Relaxed structures: Na2TcI6

In Na2TcI6, one I atom in 24 was replaced by S or Cl. All runs used one cell of 36 atoms, in which the atoms and the lattice relaxed.

Na2TcI6 (R-3), relaxed in BEEF-vdW (VASP):
{"group": "R-3", "cell": {"a": 7.707, "c": 20.343}, "sites": [["I", "18f", 0.0142, 0.7173, 0.0799], ["Na", "6c", 0, 0, 0.3259], ["Tc", "3a", 0, 0, 0]]}

S substituting for I in Na2TcI6 (R-3), 1 in 24, relaxed in r2SCAN+rVV10 (our DFT code):
36
Lattice="-0.0048 -8.6313 -6.2002 -7.5648 4.3455 -6.2463 7.4989 4.3116 -6.1888" pbc="T T T"
Tc -0.184 -0.008 -18.454
I 2.853 0.287 -14.077
I -1.319 -2.453 -13.947
I -1.688 2.32 -13.883
Na 0.04 0.099 -12.599
Tc -3.878 2.091 -12.189
Na -3.917 -2.221 -11.933
Na 3.761 -2.023 -11.948
Na -0.006 4.169 -11.885
I 5.413 0.496 -11.266
I -2.187 -4.478 -10.777
I 0.897 -2.33 -10.757
I -6.858 -2.231 -10.835
I 1.736 1.902 -10.778
I 5.176 -4.562 -10.684
I -2.501 0.299 -10.692
I -2.922 4.15 -10.714
I 1.181 6.877 -10.694
Na -0.302 -4.179 -8.096
S -1.807 -1.581 -8.025
I -1.415 -7.065 -7.798
I -5.109 -0.279 -7.811
I -0.944 2.348 -7.809
I 2.208 4.586 -7.804
I 2.46 -0.493 -7.696
I -5.459 4.528 -7.721
I 2.774 -4.262 -7.559
I 6.564 2.152 -7.578
Tc -3.343 -1.991 -6.681
Na 3.684 2.09 -6.532
Na -3.816 2.234 -6.485
Tc 0.033 4.362 -6.316
Na 0.047 -0.021 -5.861
I -2.777 -0.153 -4.746
I 1.24 2.545 -4.616
I 1.531 -2.395 -4.437

S substituting for I in Na2TcI6 (R-3), 1 in 24, relaxed in rVV10 (our DFT code):
36
Lattice="0.0153 -8.7051 -6.1977 -7.6043 4.3728 -6.2054 7.5676 4.3324 -6.1883" pbc="T T T"
Tc -0.112 -0.023 -18.446
I 2.877 0.258 -14.075
I -1.289 -2.493 -13.93
I -1.644 2.353 -13.931
Na 0.052 0.082 -12.61
Tc -3.878 2.081 -12.245
Na -3.873 -2.268 -11.9
Na 3.801 -2.083 -11.934
Na -0.006 4.223 -11.845
I 5.382 0.451 -11.124
I -6.834 -2.222 -10.808
I 5.258 -4.616 -10.684
I -2.153 -4.531 -10.684
I 0.939 -2.346 -10.686
I -2.479 0.277 -10.675
I 1.714 1.931 -10.747
I -2.937 4.159 -10.683
I 1.247 6.913 -10.644
S -1.786 -1.643 -7.966
I -1.392 -7.079 -7.834
I 2.486 -0.479 -7.77
I -5.129 -0.262 -7.814
I -0.945 2.344 -7.796
I 2.271 4.602 -7.787
I 2.837 -4.343 -7.661
Na -0.288 -4.177 -7.669
I -5.444 4.546 -7.733
I 6.636 2.165 -7.645
Tc -3.385 -2.021 -6.624
Na 3.752 2.086 -6.566
Na -3.805 2.251 -6.451
Tc 0.073 4.368 -6.235
Na 0.044 -0.029 -5.88
I -2.786 -0.147 -4.672
I 1.305 2.511 -4.575
I 1.505 -2.468 -4.522

Cl substituting for I in Na2TcI6 (R-3), 1 in 24, relaxed in r2SCAN+rVV10 (our DFT code):
36
Lattice="0.0014 -8.6173 -6.266 -7.4675 4.3076 -6.2626 7.4681 4.3064 -6.2641" pbc="T T T"
I -1.274 -2.573 -14.154
I 2.888 0.232 -14.079
I -1.448 2.314 -14.138
Na 0.067 -0.095 -12.848
Tc -3.652 2.071 -12.602
Tc 3.747 2.182 -12.341
Na -3.726 -2.194 -12.181
Na 3.676 -2.109 -12.167
Na 0.064 4.378 -12.189
I 5.259 -4.466 -10.959
I -6.582 -2.182 -10.996
I -2.767 4.097 -10.974
I -2.18 -4.518 -10.904
I 0.886 -2.417 -10.878
I -2.422 0.299 -10.936
I 5.055 0.368 -10.85
I 1.554 1.945 -10.85
I 1.255 6.941 -10.893
I -1.302 -6.746 -7.883
I 2.867 -4.212 -7.916
I 2.513 -0.419 -7.909
I -0.988 2.258 -7.892
I 6.568 2.366 -7.868
I 2.184 4.495 -7.859
I -5.297 4.552 -7.904
I -4.919 -0.348 -7.793
Cl -1.725 -1.942 -7.518
Na -0.116 -4.031 -6.867
Na 3.754 2.119 -6.597
Na -3.781 2.208 -6.54
Tc -0.009 -8.495 -6.296
Tc -0.023 4.217 -6.302
Na -0.102 -0.205 -6.152
I 1.597 -2.398 -4.722
I 1.213 2.363 -4.749
I -2.797 -0.116 -4.565

Cl substituting for I in Na2TcI6 (R-3), 1 in 24, relaxed in rVV10 (our DFT code):
36
Lattice="0.0005 -8.69 -6.2514 -7.5337 4.3421 -6.2465 7.5292 4.3389 -6.2432" pbc="T T T"
I -1.305 -2.58 -14.142
I 2.916 0.207 -14.081
I -1.451 2.327 -14.107
Na 0.074 -0.099 -12.833
Tc -3.69 2.068 -12.537
Tc 3.787 2.205 -12.342
Na -3.767 -2.222 -12.104
Na 3.694 -2.121 -12.069
Na 0.05 4.403 -12.121
I -2.222 -4.577 -10.857
I 5.282 -4.522 -10.887
I -6.644 -2.189 -10.926
I -2.428 0.276 -10.856
I -2.804 4.141 -10.9
I 0.868 -2.421 -10.8
I 5.135 0.372 -10.82
I 1.565 1.951 -10.808
I 1.278 6.972 -10.828
I -1.332 -6.793 -7.869
I 2.885 -4.28 -7.902
I 2.531 -0.427 -7.908
I -0.986 2.262 -7.904
I 6.618 2.365 -7.862
I -5.334 4.6 -7.902
I 2.223 4.554 -7.855
I -4.994 -0.342 -7.819
Cl -1.724 -1.927 -7.57
Na -0.13 -4.037 -6.946
Na 3.778 2.131 -6.601
Na -3.815 2.222 -6.57
Tc -0.01 -8.571 -6.261
Tc -0.026 4.259 -6.288
Na -0.096 -0.212 -6.136
I 1.582 -2.438 -4.674
I 1.232 2.373 -4.707
I -2.811 -0.094 -4.55
